Relaxed structures from a DFT study of these cases:
- a 2-atom Zn cluster on bare α-Al2O3(0001)
- a single Zn adatom on bare α-Al2O3(0001)
- a 3-atom Zn cluster on bare α-Al2O3(0001)
- a 4-atom Zn cluster on bare α-Al2O3(0001)
- a 5-atom Zn cluster on bare α-Al2O3(0001)
- a 6-atom Zn cluster on bare α-Al2O3(0001)

They can include metastable forms and reference structures, such as a clean host or a free molecule. Learned potentials proposed many of the starting structures, and made any amorphous part.

A slab (Al56O84Zn2), relaxed in PBEsol with the first 35 atoms held:
142
Lattice="12.5758 0 0 -6.2879 10.891 0 0 0 25.3" pbc="T T F"
Al 0.001 0 2
Al 8.085 1.556 2
Al 3.594 3.112 2
Al -0.897 4.668 2
Al 7.187 6.224 2
Al 2.696 7.78 2
Al -1.796 9.336 2
O 11.002 0.59 2.137
O 1.299 1.069 2.137
O 3.871 1.453 2.137
O 6.511 2.146 2.137
O 9.383 2.625 2.137
O -0.621 3.009 2.137
O 2.019 3.702 2.137
O 4.892 4.181 2.137
O 7.464 4.565 2.137
O -2.472 5.258 2.137
O 0.401 5.737 2.137
O 2.972 6.121 2.137
O 5.612 6.814 2.137
O -4.091 7.293 2.137
O -1.519 7.677 2.137
O 1.121 8.369 2.137
O 3.994 8.848 2.137
O 6.565 9.233 2.137
O -3.37 9.925 2.137
O -0.498 10.404 2.137
O 2.074 10.789 2.137
Al 5.39 1.038 3.002
Al 0.899 2.593 3.002
Al 8.984 4.149 3.002
Al 4.492 5.705 3.002
Al 0.001 7.261 3.002
Al -4.49 8.817 3.002
Al 3.594 10.373 3.002
Al 2.692 0.522 3.297
Al 10.783 2.08 3.299
Al 6.293 3.638 3.3
Al 1.795 5.181 3.296
Al -2.701 6.736 3.3
Al 5.397 8.293 3.297
Al 0.9 9.855 3.286
O 4.281 0.068 4.285
O 6.801 0.562 4.299
O 9.598 0.921 4.278
O -0.217 1.607 4.304
O 2.307 2.119 4.303
O 5.099 2.492 4.295
O 7.848 3.163 4.3
O 10.376 3.66 4.282
O 0.605 4.053 4.304
O 3.371 4.746 4.286
O 5.882 5.237 4.282
O 8.693 5.598 4.284
O -1.109 6.29 4.289
O 1.398 6.787 4.283
O 4.206 7.178 4.301
O 6.979 7.843 4.288
O -3.071 8.33 4.303
O -0.291 8.723 4.298
O 2.479 9.386 4.295
O 5 9.893 4.296
O -4.762 10.265 4.287
Al 8.107 1.561 5.207
Al 3.59 3.147 5.206
Al -0.93 4.653 5.212
Al 7.187 6.218 5.202
Al 2.692 7.761 5.198
Al -1.805 9.348 5.203
Al -6.258 10.874 5.206
Al 5.383 1.055 5.532
Al -0.008 7.248 5.53
Al 3.61 10.376 5.527
Al 0.89 2.596 5.621
Al 4.507 5.717 5.62
Al -4.48 8.794 5.617
Al 8.964 4.152 5.66
O 8.412 0.072 6.49
O 1.113 0.96 6.499
O 3.922 1.636 6.539
O 9.168 2.497 6.463
O -0.621 3.222 6.499
O 2.198 3.598 6.498
O 4.696 4.097 6.493
O 7.426 4.781 6.466
O -2.284 5.152 6.459
O 0.22 5.711 6.546
O 2.988 6.359 6.489
O 5.788 6.724 6.501
O 8.315 7.186 6.501
O 1.262 8.245 6.493
O 6.592 9.438 6.488
O -3.171 9.795 6.49
O -0.677 10.351 6.492
O 11.125 0.444 6.552
O 6.618 1.971 6.588
O -1.427 7.869 6.584
O 3.792 8.828 6.577
Al 0.907 9.868 7.383
Al 2.691 0.513 7.533
Al 1.787 5.186 7.531
Al 5.44 8.28 7.541
Al 10.748 2.117 7.564
Al 6.312 3.676 7.573
Al -2.737 6.668 7.573
Al 3.589 3.147 7.812
Al -0.978 4.637 7.844
Al 7.218 6.188 7.811
Al 2.704 7.754 7.825
Al -1.822 9.336 7.829
Al -6.262 10.886 7.816
Al 8.12 1.637 7.859
Al 5.394 1.098 8.284
Al -0.036 7.228 8.266
Al 3.648 10.363 8.254
O 6.962 0.422 8.636
O 9.613 1.107 8.64
O 2.462 2.012 8.647
O 7.71 3.144 8.643
O 10.469 3.555 8.645
O 0.601 4.257 8.648
O 8.706 5.737 8.641
O 1.551 6.682 8.631
O -0.227 8.928 8.637
O 2.281 9.339 8.633
O 5.201 9.758 8.642
O -2.169 10.885 8.623
O -0.4 1.523 8.657
O 5.109 2.738 8.654
O 3.171 4.66 8.68
O 6.056 5.139 8.685
O -1.323 6.185 8.656
O 4.22 7.373 8.681
O 6.802 7.722 8.678
O -2.911 8.216 8.684
O -4.742 10.463 8.676
Al 0.886 2.603 8.849
Al 4.485 5.713 8.874
Al -4.487 8.797 8.877
Al 8.968 4.153 9.425
Zn 0.918 9.868 10.184
Zn 1.109 10.263 12.588

A slab (Al56O84Zn2), relaxed in rev-vdW-DF2 with the first 35 atoms held:
142
Lattice="12.5758 0 0 -6.2879 10.891 0 0 0 25.3" pbc="T T F"
Al 0.001 0 2
Al 8.085 1.556 2
Al 3.594 3.112 2
Al -0.897 4.668 2
Al 7.187 6.224 2
Al 2.696 7.78 2
Al -1.796 9.336 2
O 11.002 0.59 2.137
O 1.299 1.069 2.137
O 3.871 1.453 2.137
O 6.511 2.146 2.137
O 9.383 2.625 2.137
O -0.621 3.009 2.137
O 2.019 3.702 2.137
O 4.892 4.181 2.137
O 7.464 4.565 2.137
O -2.472 5.258 2.137
O 0.401 5.737 2.137
O 2.972 6.121 2.137
O 5.612 6.814 2.137
O -4.091 7.293 2.137
O -1.519 7.677 2.137
O 1.121 8.369 2.137
O 3.994 8.848 2.137
O 6.565 9.233 2.137
O -3.37 9.925 2.137
O -0.498 10.404 2.137
O 2.074 10.789 2.137
Al 5.39 1.038 3.002
Al 0.899 2.593 3.002
Al 8.984 4.149 3.002
Al 4.492 5.705 3.002
Al 0.001 7.261 3.002
Al -4.49 8.817 3.002
Al 3.594 10.373 3.002
Al 2.697 0.519 3.304
Al 10.781 2.079 3.304
Al 6.29 3.633 3.303
Al 1.795 5.187 3.305
Al -2.694 6.74 3.305
Al 5.391 8.295 3.304
Al 0.896 9.853 3.301
O 4.28 0.063 4.303
O 6.799 0.557 4.306
O 9.595 0.928 4.296
O -0.221 1.608 4.31
O 2.301 2.113 4.303
O 5.104 2.49 4.301
O 7.862 3.176 4.294
O 10.386 3.669 4.295
O 0.611 4.043 4.3
O 3.374 4.736 4.301
O 5.887 5.232 4.295
O 8.697 5.604 4.297
O -1.112 6.29 4.296
O 1.401 6.782 4.298
O 4.202 7.17 4.31
O 6.971 7.842 4.301
O -3.087 8.337 4.301
O -0.284 8.719 4.303
O 2.48 9.396 4.303
O 4.996 9.895 4.306
O -4.772 10.268 4.298
Al 8.091 1.57 5.191
Al 3.593 3.117 5.2
Al -0.901 4.671 5.201
Al 7.186 6.221 5.201
Al 2.681 7.775 5.208
Al -1.797 9.33 5.203
Al -6.273 10.88 5.208
Al 5.39 1.038 5.607
Al 0.893 2.594 5.618
Al 8.984 4.158 5.643
Al 4.494 5.713 5.621
Al -0.007 7.255 5.621
Al -4.484 8.808 5.619
Al 3.595 10.373 5.573
O 8.393 0.085 6.541
O 1.109 0.97 6.517
O 3.885 1.656 6.521
O 6.68 2.025 6.521
O 9.198 2.513 6.478
O -0.616 3.211 6.513
O 2.192 3.594 6.513
O 4.707 4.089 6.513
O 7.453 4.782 6.49
O -2.282 5.161 6.493
O 0.22 5.641 6.513
O 2.978 6.34 6.519
O 5.785 6.71 6.519
O 8.308 7.192 6.521
O -1.509 7.886 6.522
O 1.293 8.256 6.51
O 6.584 9.44 6.508
O -3.19 9.815 6.512
O -0.672 10.319 6.53
O 11.136 0.46 6.56
O 3.812 8.794 6.555
Al 2.695 0.517 7.519
Al 10.766 2.11 7.535
Al 6.301 3.649 7.516
Al 1.784 5.188 7.518
Al -2.704 6.719 7.533
Al 5.417 8.287 7.535
Al 0.896 9.841 7.51
Al 0.016 0 7.821
Al 8.095 1.6 7.787
Al 3.592 3.125 7.801
Al -0.921 4.67 7.806
Al 7.211 6.201 7.811
Al 2.691 7.772 7.823
Al -1.803 9.325 7.805
Al 3.62 10.371 8.463
O 7.702 3.116 8.639
O 6.975 0.466 8.701
O 9.595 1.15 8.68
O -0.405 1.529 8.685
O 2.476 2.006 8.679
O 5.115 2.72 8.681
O -2.048 3.576 8.656
O 0.611 4.261 8.682
O 3.183 4.642 8.684
O 6.07 5.115 8.691
O 8.719 5.773 8.685
O -1.301 6.191 8.694
O 1.571 6.671 8.696
O 4.216 7.367 8.689
O 6.799 7.728 8.693
O -2.911 8.216 8.694
O -0.276 8.931 8.696
O 2.285 9.317 8.674
O 5.197 9.767 8.674
O -4.754 10.475 8.691
O -2.203 10.852 8.681
Al 5.374 1.052 8.77
Al 0.896 2.6 8.853
Al 4.493 5.707 8.86
Al -0.006 7.265 8.872
Al -4.488 8.81 8.874
Al 8.986 4.146 9.191
Zn 7.819 0.253 11.022
Zn 8.72 2.771 11.357

A slab (Al56O84Zn3), relaxed in r2SCAN+rVV10 with the first 35 atoms held:
143
Lattice="12.5758 0 0 -6.2879 10.891 0 0 0 25.3" pbc="T T F"
Al 0.001 0 2
Al 8.085 1.556 2
Al 3.594 3.112 2
Al -0.897 4.668 2
Al 7.187 6.224 2
Al 2.696 7.78 2
Al -1.796 9.336 2
O 11.002 0.59 2.137
O 1.299 1.069 2.137
O 3.871 1.453 2.137
O 6.511 2.146 2.137
O 9.383 2.625 2.137
O -0.621 3.009 2.137
O 2.019 3.702 2.137
O 4.892 4.181 2.137
O 7.464 4.565 2.137
O -2.472 5.258 2.137
O 0.401 5.737 2.137
O 2.972 6.121 2.137
O 5.612 6.814 2.137
O -4.091 7.293 2.137
O -1.519 7.677 2.137
O 1.121 8.369 2.137
O 3.994 8.848 2.137
O 6.565 9.233 2.137
O -3.37 9.925 2.137
O -0.498 10.404 2.137
O 2.074 10.789 2.137
Al 5.39 1.038 3.002
Al 0.899 2.593 3.002
Al 8.984 4.149 3.002
Al 4.492 5.705 3.002
Al 0.001 7.261 3.002
Al -4.49 8.817 3.002
Al 3.594 10.373 3.002
Al 2.695 0.521 3.286
Al 10.784 2.066 3.278
Al 6.282 3.632 3.282
Al 1.802 5.185 3.284
Al -2.692 6.749 3.281
Al 5.389 8.302 3.285
Al 0.899 9.851 3.285
O 4.276 0.061 4.284
O 6.783 0.555 4.278
O 9.585 0.949 4.289
O -0.214 1.625 4.273
O 2.304 2.117 4.279
O 5.106 2.49 4.281
O 7.874 3.166 4.281
O 10.385 3.684 4.276
O 0.62 4.046 4.275
O 3.393 4.73 4.276
O 5.918 5.224 4.301
O 8.689 5.599 4.287
O -1.129 6.272 4.3
O 1.395 6.781 4.284
O 4.21 7.149 4.278
O 6.97 7.848 4.276
O -3.09 8.339 4.281
O -0.295 8.705 4.284
O 2.475 9.4 4.282
O 4.992 9.902 4.276
O -4.777 10.267 4.276
Al 0.003 0.007 5.171
Al 8.06 1.534 5.182
Al 3.596 3.115 5.182
Al -0.865 4.652 5.176
Al 7.188 6.261 5.193
Al 2.7 7.775 5.177
Al -1.802 9.335 5.183
Al 8.985 4.141 5.47
Al 5.379 1.035 5.592
Al 0.915 2.589 5.614
Al 4.496 5.699 5.594
Al -0.006 7.263 5.593
Al -4.496 8.835 5.591
Al 3.594 10.366 5.611
O 11.182 0.498 6.444
O -0.629 3.236 6.447
O 3.807 8.73 6.446
O 8.373 0.137 6.479
O 1.109 0.961 6.458
O 3.878 1.662 6.482
O 6.683 2.025 6.479
O 9.212 2.592 6.517
O 2.213 3.603 6.456
O 4.721 4.082 6.488
O 0.188 5.632 6.479
O 2.981 6.319 6.479
O 5.806 6.687 6.486
O 8.289 7.212 6.472
O -1.521 7.878 6.49
O 1.289 8.257 6.476
O 6.567 9.446 6.472
O -3.199 9.819 6.484
O -0.68 10.309 6.486
O 7.559 4.713 6.552
O -2.392 5.088 6.568
Al 10.827 2.051 7.411
Al 2.67 0.541 7.488
Al 6.269 3.605 7.527
Al 1.797 5.164 7.488
Al -2.711 6.778 7.531
Al 5.37 8.335 7.479
Al 0.916 9.854 7.491
Al 12.559 0.024 7.76
Al 8.083 1.531 7.784
Al 3.569 3.107 7.766
Al -0.865 4.648 7.79
Al 7.17 6.269 7.811
Al 2.698 7.792 7.753
Al -1.797 9.351 7.763
Al 8.935 4.212 8.023
O 9.629 1.117 8.65
O -0.386 1.58 8.589
O 2.447 2.013 8.61
O 5.1 2.689 8.643
O 7.734 3.087 8.596
O 10.483 3.554 8.597
O 0.634 4.202 8.611
O 3.191 4.633 8.634
O 6.055 5.121 8.623
O 8.701 5.823 8.596
O -1.287 6.186 8.626
O 1.575 6.668 8.614
O 4.214 7.371 8.621
O 6.77 7.79 8.643
O -2.923 8.257 8.645
O -0.277 8.922 8.629
O 2.316 9.323 8.593
O 5.129 9.814 8.578
O -4.789 10.498 8.635
O -2.209 10.865 8.632
O 6.959 0.447 8.652
Al 5.38 1.033 8.789
Al 4.481 5.711 8.773
Al 0.005 7.264 8.773
Al -4.5 8.846 8.797
Al 0.926 2.584 9.161
Al 3.594 10.322 9.157
Zn 10.035 2.586 10.283
Zn -0.286 2.499 11.374
Zn 10.017 0.399 11.475

A slab (Al56O84Zn3), relaxed in r2SCAN+rVV10 with the first 35 atoms held:
143
Lattice="12.5758 0 0 -6.2879 10.891 0 0 0 25.3" pbc="T T F"
Al 0.001 0 2
Al 8.085 1.556 2
Al 3.594 3.112 2
Al -0.897 4.668 2
Al 7.187 6.224 2
Al 2.696 7.78 2
Al -1.796 9.336 2
O 11.002 0.59 2.137
O 1.299 1.069 2.137
O 3.871 1.453 2.137
O 6.511 2.146 2.137
O 9.383 2.625 2.137
O -0.621 3.009 2.137
O 2.019 3.702 2.137
O 4.892 4.181 2.137
O 7.464 4.565 2.137
O -2.472 5.258 2.137
O 0.401 5.737 2.137
O 2.972 6.121 2.137
O 5.612 6.814 2.137
O -4.091 7.293 2.137
O -1.519 7.677 2.137
O 1.121 8.369 2.137
O 3.994 8.848 2.137
O 6.565 9.233 2.137
O -3.37 9.925 2.137
O -0.498 10.404 2.137
O 2.074 10.789 2.137
Al 5.39 1.038 3.002
Al 0.899 2.593 3.002
Al 8.984 4.149 3.002
Al 4.492 5.705 3.002
Al 0.001 7.261 3.002
Al -4.49 8.817 3.002
Al 3.594 10.373 3.002
Al 2.692 0.519 3.282
Al 10.781 2.073 3.282
Al 6.289 3.634 3.282
Al 1.799 5.181 3.281
Al -2.702 6.743 3.281
Al 5.397 8.297 3.284
Al 0.902 9.858 3.275
O 4.281 0.074 4.268
O 6.794 0.562 4.279
O 9.588 0.928 4.279
O -0.215 1.619 4.282
O 2.3 2.127 4.28
O 5.101 2.493 4.284
O 7.865 3.169 4.28
O 10.38 3.664 4.277
O 0.603 4.061 4.296
O 3.378 4.734 4.279
O 5.894 5.23 4.281
O 8.696 5.591 4.272
O -1.107 6.279 4.284
O 1.403 6.79 4.281
O 4.208 7.162 4.282
O 6.979 7.838 4.275
O -3.068 8.332 4.289
O -0.294 8.712 4.281
O 2.473 9.386 4.293
O 4.987 9.896 4.278
O -4.772 10.268 4.275
Al 8.085 1.559 5.171
Al 3.59 3.121 5.183
Al -0.927 4.652 5.194
Al 7.196 6.224 5.185
Al 2.716 7.768 5.187
Al -1.804 9.365 5.173
Al -6.279 10.883 5.18
Al -0.001 7.255 5.494
Al 5.379 1.055 5.576
Al 0.901 2.594 5.59
Al 8.972 4.147 5.59
Al 4.506 5.706 5.591
Al -4.488 8.805 5.631
Al 3.605 10.371 5.578
O 6.554 9.447 6.441
O -3.154 9.809 6.443
O 8.368 0.092 6.475
O 11.166 0.474 6.482
O 1.118 0.976 6.472
O 3.881 1.657 6.489
O 6.679 2.019 6.494
O 9.192 2.517 6.474
O -0.609 3.23 6.481
O 2.194 3.597 6.483
O 4.706 4.086 6.478
O 7.47 4.761 6.482
O -2.304 5.126 6.475
O 0.218 5.72 6.54
O 2.993 6.336 6.472
O 5.787 6.705 6.482
O 8.31 7.161 6.451
O 1.252 8.24 6.499
O 3.782 8.768 6.517
O -0.688 10.32 6.454
O -1.421 7.842 6.551
Al 0.871 9.873 7.369
Al 2.681 0.487 7.494
Al 10.785 2.058 7.475
Al 6.29 3.648 7.48
Al 1.817 5.181 7.515
Al -2.738 6.733 7.534
Al 5.442 8.299 7.506
Al 8.087 1.56 7.754
Al 3.59 3.109 7.761
Al -0.926 4.646 7.8
Al 7.194 6.26 7.778
Al 2.717 7.761 7.785
Al -1.85 9.329 7.783
Al -6.249 10.858 7.764
Al -0.034 7.218 8.151
O 6.956 0.42 8.625
O 9.594 1.13 8.62
O -0.396 1.505 8.615
O 2.479 1.994 8.631
O 5.115 2.713 8.63
O 7.675 3.063 8.635
O -2.038 3.527 8.637
O 0.622 4.228 8.618
O 3.208 4.639 8.636
O 6.074 5.123 8.627
O -1.319 6.183 8.61
O 1.55 6.685 8.585
O 4.226 7.366 8.65
O 6.828 7.785 8.606
O -2.979 8.234 8.573
O -0.248 8.905 8.575
O 5.185 9.775 8.633
O -4.742 10.416 8.575
O -2.182 10.857 8.646
O 8.688 5.784 8.65
O 2.274 9.318 8.664
Al 3.622 10.372 8.742
Al 5.383 1.059 8.759
Al 0.901 2.571 8.795
Al 8.97 4.133 8.81
Al 4.506 5.709 8.817
Al -4.497 8.818 9.272
Zn 0.866 9.572 10.303
Zn -3.388 8.966 11.481
Zn -0.981 9.323 11.927

A slab (Al56O84Zn3), relaxed in r2SCAN+rVV10 with the first 35 atoms held:
143
Lattice="12.5758 0 0 -6.2879 10.891 0 0 0 25.3" pbc="T T F"
Al 0.001 0 2
Al 8.085 1.556 2
Al 3.594 3.112 2
Al -0.897 4.668 2
Al 7.187 6.224 2
Al 2.696 7.78 2
Al -1.796 9.336 2
O 11.002 0.59 2.137
O 1.299 1.069 2.137
O 3.871 1.453 2.137
O 6.511 2.146 2.137
O 9.383 2.625 2.137
O -0.621 3.009 2.137
O 2.019 3.702 2.137
O 4.892 4.181 2.137
O 7.464 4.565 2.137
O -2.472 5.258 2.137
O 0.401 5.737 2.137
O 2.972 6.121 2.137
O 5.612 6.814 2.137
O -4.091 7.293 2.137
O -1.519 7.677 2.137
O 1.121 8.369 2.137
O 3.994 8.848 2.137
O 6.565 9.233 2.137
O -3.37 9.925 2.137
O -0.498 10.404 2.137
O 2.074 10.789 2.137
Al 5.39 1.038 3.002
Al 0.899 2.593 3.002
Al 8.984 4.149 3.002
Al 4.492 5.705 3.002
Al 0.001 7.261 3.002
Al -4.49 8.817 3.002
Al 3.594 10.373 3.002
Al 2.693 0.517 3.283
Al 10.78 2.077 3.284
Al 6.294 3.626 3.278
Al 1.791 5.188 3.282
Al -2.691 6.74 3.283
Al 5.392 8.303 3.282
Al 0.899 9.855 3.283
O 4.274 0.066 4.287
O 6.787 0.565 4.278
O 9.598 0.929 4.275
O -0.213 1.617 4.282
O 2.299 2.108 4.283
O 5.095 2.498 4.292
O 7.866 3.175 4.274
O 10.388 3.671 4.278
O 0.617 4.044 4.28
O 3.381 4.727 4.283
O 5.888 5.237 4.279
O 8.704 5.602 4.269
O -1.1 6.292 4.275
O 1.419 6.783 4.296
O 4.201 7.157 4.287
O 6.955 7.83 4.297
O -3.097 8.336 4.283
O -0.283 8.714 4.285
O 2.478 9.404 4.278
O 4.993 9.893 4.281
O -4.783 10.261 4.284
Al 8.095 1.558 5.168
Al 3.572 3.102 5.184
Al -0.894 4.673 5.179
Al 7.215 6.208 5.171
Al 2.696 7.808 5.191
Al -1.8 9.327 5.177
Al 6.283 10.889 5.18
Al 4.486 5.707 5.504
Al 5.39 1.031 5.577
Al 0.887 2.59 5.592
Al 9.008 4.146 5.614
Al 0.003 7.256 5.594
Al -4.502 8.814 5.594
Al 3.593 10.386 5.593
O 7.461 4.791 6.423
O -2.273 5.164 6.442
O 8.363 0.111 6.472
O 11.176 0.486 6.481
O 1.117 0.968 6.478
O 3.9 1.674 6.507
O 6.677 2.04 6.458
O 9.189 2.51 6.451
O -0.615 3.218 6.473
O 2.197 3.579 6.468
O 4.716 4.13 6.503
O 0.229 5.639 6.478
O 3.042 6.294 6.534
O 8.276 7.186 6.472
O -1.515 7.883 6.475
O 1.308 8.254 6.48
O 3.802 8.764 6.471
O 6.561 9.434 6.484
O -3.2 9.814 6.473
O -0.684 10.313 6.479
O 5.703 6.645 6.571
Al 6.344 3.634 7.368
Al 2.684 0.512 7.484
Al 10.76 2.104 7.491
Al 1.772 5.174 7.51
Al -2.702 6.707 7.49
Al 5.379 8.325 7.521
Al 0.9 9.87 7.475
Al -0.008 0.015 7.76
Al 8.099 1.587 7.756
Al 3.578 3.113 7.785
Al -0.932 4.661 7.765
Al 7.229 6.202 7.787
Al 2.685 7.811 7.797
Al -1.805 9.32 7.753
Al 4.474 5.75 8.184
O 6.967 0.474 8.613
O 9.596 1.153 8.636
O -0.406 1.534 8.629
O 2.466 2.002 8.639
O 7.701 3.141 8.571
O 10.508 3.572 8.587
O 0.603 4.247 8.631
O 3.209 4.653 8.582
O 6.037 5.085 8.603
O 8.726 5.748 8.594
O -1.297 6.194 8.628
O 1.561 6.683 8.62
O 4.21 7.386 8.61
O 6.795 7.736 8.625
O -2.926 8.217 8.618
O -0.279 8.927 8.619
O 2.286 9.335 8.636
O 5.165 9.806 8.642
O -4.776 10.471 8.624
O -2.207 10.85 8.621
Al 5.381 1.019 8.75
O 5.141 2.705 8.652
Al 0.89 2.596 8.811
Al -0.01 7.267 8.794
Al -4.495 8.814 8.797
Al 3.591 10.391 8.81
Al 9.008 4.153 9.251
Zn 6.275 3.814 10.255
Zn 8.922 3.986 11.818
Zn 6.774 3.522 12.743

A slab (Al56O84Zn3), relaxed in r2SCAN+rVV10 with the first 35 atoms held:
143
Lattice="12.5758 0 0 -6.2879 10.891 0 0 0 25.3" pbc="T T F"
Al 0.001 0 2
Al 8.085 1.556 2
Al 3.594 3.112 2
Al -0.897 4.668 2
Al 7.187 6.224 2
Al 2.696 7.78 2
Al -1.796 9.336 2
O 11.002 0.59 2.137
O 1.299 1.069 2.137
O 3.871 1.453 2.137
O 6.511 2.146 2.137
O 9.383 2.625 2.137
O -0.621 3.009 2.137
O 2.019 3.702 2.137
O 4.892 4.181 2.137
O 7.464 4.565 2.137
O -2.472 5.258 2.137
O 0.401 5.737 2.137
O 2.972 6.121 2.137
O 5.612 6.814 2.137
O -4.091 7.293 2.137
O -1.519 7.677 2.137
O 1.121 8.369 2.137
O 3.994 8.848 2.137
O 6.565 9.233 2.137
O -3.37 9.925 2.137
O -0.498 10.404 2.137
O 2.074 10.789 2.137
Al 5.39 1.038 3.002
Al 0.899 2.593 3.002
Al 8.984 4.149 3.002
Al 4.492 5.705 3.002
Al 0.001 7.261 3.002
Al -4.49 8.817 3.002
Al 3.594 10.373 3.002
Al 2.693 0.515 3.287
Al 10.779 2.077 3.291
Al 6.294 3.624 3.281
Al 1.788 5.185 3.285
Al -2.689 6.743 3.283
Al 5.396 8.305 3.278
Al 0.897 9.858 3.286
O 4.283 0.073 4.278
O 6.792 0.571 4.28
O 9.594 0.93 4.281
O -0.22 1.614 4.292
O 2.291 2.108 4.28
O 5.092 2.514 4.303
O 7.867 3.175 4.275
O 10.389 3.669 4.282
O 0.61 4.042 4.287
O 3.382 4.725 4.292
O 5.89 5.24 4.27
O 8.71 5.596 4.262
O -1.096 6.286 4.277
O 1.426 6.778 4.302
O 4.192 7.158 4.285
O 6.954 7.829 4.281
O -3.089 8.341 4.274
O -0.275 8.713 4.281
O 2.48 9.403 4.283
O 4.988 9.894 4.282
O -4.785 10.265 4.279
Al 7.228 6.209 5.146
Al 8.089 1.564 5.178
Al 3.553 3.089 5.194
Al -0.9 4.67 5.19
Al 2.691 7.814 5.188
Al -1.792 9.338 5.173
Al 6.284 10.885 5.187
Al 4.497 5.71 5.469
Al 5.391 1.044 5.593
Al 0.875 2.582 5.604
Al 8.996 4.143 5.621
Al 0.004 7.249 5.596
Al -4.484 8.826 5.612
Al 3.595 10.388 5.59
O 7.453 4.786 6.429
O 8.275 7.181 6.429
O -3.175 9.834 6.443
O 8.374 0.097 6.489
O 11.165 0.467 6.508
O 1.108 0.962 6.491
O 3.885 1.689 6.492
O 6.685 2.044 6.477
O 9.2 2.508 6.461
O -0.626 3.211 6.504
O 2.185 3.572 6.477
O -2.277 5.158 6.455
O 0.228 5.635 6.494
O 5.704 6.67 6.532
O -1.503 7.884 6.463
O 1.321 8.237 6.485
O 3.807 8.75 6.49
O 6.554 9.442 6.451
O -0.672 10.315 6.475
O 4.722 4.201 6.564
O 3.074 6.284 6.572
Al 5.418 8.332 7.444
Al 2.678 0.478 7.5
Al 10.758 2.094 7.513
Al 6.346 3.627 7.496
Al 1.756 5.147 7.538
Al -2.701 6.75 7.469
Al 0.895 9.862 7.482
Al 7.234 6.232 7.717
Al -1.816 9.33 7.748
Al 8.097 1.58 7.763
Al 3.568 3.079 7.815
Al -0.954 4.661 7.787
Al 2.688 7.784 7.803
Al -6.27 10.871 7.784
Al 4.47 5.642 8.015
O 6.976 0.457 8.623
O 9.597 1.151 8.645
O -0.414 1.505 8.648
O 5.129 2.694 8.624
O 7.719 3.111 8.598
O 3.188 4.633 8.595
O 6.062 5.155 8.607
O 8.723 5.782 8.552
O -1.309 6.201 8.633
O 1.56 6.673 8.638
O 4.256 7.303 8.627
O 6.816 7.77 8.582
O -2.949 8.233 8.558
O -0.279 8.923 8.611
O 2.304 9.303 8.648
O 5.161 9.756 8.647
O -4.76 10.408 8.615
O -2.189 10.861 8.621
O 2.445 1.975 8.651
O 10.487 3.581 8.657
O 0.58 4.231 8.653
Al 3.593 10.389 8.749
Al 5.4 1.034 8.783
Al 0.875 2.577 8.824
Al -0.015 7.266 8.797
Al 8.947 4.186 9.171
Al -4.449 8.801 9.19
Zn 5.321 7.204 10.36
Zn 7.03 5.203 10.745
Zn 7.557 7.705 11.365
